Relaxed surfaces of TaC4Sc4Br (P63/mmc)

Miller indices refer to the conventional cell with roughly a = 3.3 Å, c = 29.2 Å. A slab's termination, or an adsorbate's site, needn't be the most stable one. Unless it was free, the lattice is the bulk crystal's, which may come from another functional.

A (0001) slab (4 Br, 16 C, 16 Sc and 4 Ta atoms), relaxed in r2SCAN:
40
Lattice="3.3191 0 0 0 5.7488 0 0 0 44.0643" pbc="T T F"
Br 1.66 4.888 7.576
Sc 0 3.879 9.62
Sc 1.66 0.903 9.695
C 1.66 2.865 10.65
C 0 5.748 10.734
Sc 0 1.919 12.122
Sc 1.66 4.78 12.154
C 1.66 0.955 13.535
C 0 3.826 13.53
Ta 0 0 14.745
Ta 1.66 2.865 14.743
C 0 1.91 15.953
C 1.66 4.785 15.956
Sc 0 3.828 17.349
Sc 1.66 0.952 17.353
C 1.66 2.868 18.791
C 0 5.744 18.791
Sc 0 1.911 19.826
Sc 1.66 4.785 19.825
Br 1.66 0.952 22.032
Br 0 3.827 22.032
Sc 0 1.91 24.239
Sc 1.66 4.786 24.238
C 1.66 2.869 25.274
C 0 5.743 25.274
Sc 1.66 0.953 26.716
Sc 0 3.827 26.712
C 0 1.91 28.109
C 1.66 4.785 28.111
Ta 1.66 2.875 29.32
Ta 0 5.739 29.321
C 1.66 0.951 30.534
C 0 3.829 30.529
Sc 0 1.906 31.911
Sc 1.66 4.793 31.942
C 1.66 2.873 33.33
C 0 5.739 33.414
Sc 1.66 1.004 34.445
Sc 0 3.777 34.369
Br 0 2.013 36.488

A (10-13) slab (8 Br, 32 C, 32 Sc and 8 Ta atoms), relaxed in r2SCAN with the first 50 atoms held:
80
Lattice="3.3191 0 0 1.6595 30.4125 0 0 0 30.8627" pbc="T T F"
Sc 3.319 16.685 11.928
C 3.319 10.105 11.98
Sc 1.66 8.496 12.503
C 1.66 15.421 12.553
Sc 1.66 29.109 12.603
Ta 3.319 26.337 12.783
C 3.319 6.841 13.013
Sc 1.66 23.566 12.963
Sc 3.319 13.767 13.063
Sc 3.319 20.919 13.179
Sc 1.66 5.577 13.639
C 1.66 12.158 13.586
Br 3.319 3.188 13.932
C 3.319 30.22 13.931
C 1.66 27.228 14.046
Ta 3.319 10.724 14.161
C 3.319 24.632 14.277
Br 3.319 18.259 14.391
C 1.66 21.64 14.392
C 1.66 9.29 14.737
Sc 1.66 15.87 14.684
Sc 3.319 0.528 15.143
Sc 3.319 7.681 15.26
C 3.319 14.606 15.309
Sc 3.319 28.294 15.36
Ta 1.66 25.522 15.54
Sc 3.319 22.751 15.719
C 1.66 6.026 15.77
Sc 1.66 12.952 15.819
Sc 1.66 20.104 15.936
C 3.319 11.343 16.343
Sc 3.319 4.762 16.395
Br 1.66 2.373 16.688
C 1.66 29.405 16.688
C 3.319 26.413 16.802
Ta 1.66 9.909 16.918
C 1.66 23.817 17.034
Br 1.66 17.444 17.147
C 3.319 20.825 17.148
Sc 3.319 15.055 17.44
C 3.319 8.475 17.493
Sc 3.319 30.126 17.9
Sc 1.66 6.866 18.016
C 1.66 13.791 18.066
Sc 1.66 27.479 18.116
Ta 3.319 24.707 18.296
C 3.319 5.211 18.526
Sc 3.319 12.137 18.576
C 1.66 10.528 19.099
Sc 1.66 3.947 19.152
Sc 3.319 22.631 7.564
Sc 1.66 25.428 7.727
Br 3.319 19.891 8.129
C 1.66 23.315 8.686
C 3.319 26.255 8.881
Sc 1.66 17.373 9.107
C 3.319 16.236 9.725
Sc 3.319 24.331 10.248
Sc 1.66 21.695 10.322
Ta 1.66 27.018 10.279
Sc 1.66 14.461 10.418
C 3.319 12.925 10.947
Br 1.66 19.068 11.335
C 3.319 27.969 11.315
C 3.319 22.4 11.507
C 1.66 25.387 11.512
Ta 1.66 11.537 11.621
Ta 3.319 9.095 19.458
C 1.66 25.545 19.512
C 3.319 28.572 19.543
Br 3.319 1.535 19.742
C 1.66 7.702 20.135
Sc 3.319 6.169 20.662
Sc 3.319 26.573 20.75
Sc 1.66 29.25 20.763
C 1.66 4.37 21.357
Sc 3.319 3.225 21.953
C 1.66 27.616 22.29
Br 1.66 0.515 22.883
Sc 3.319 28.177 23.428
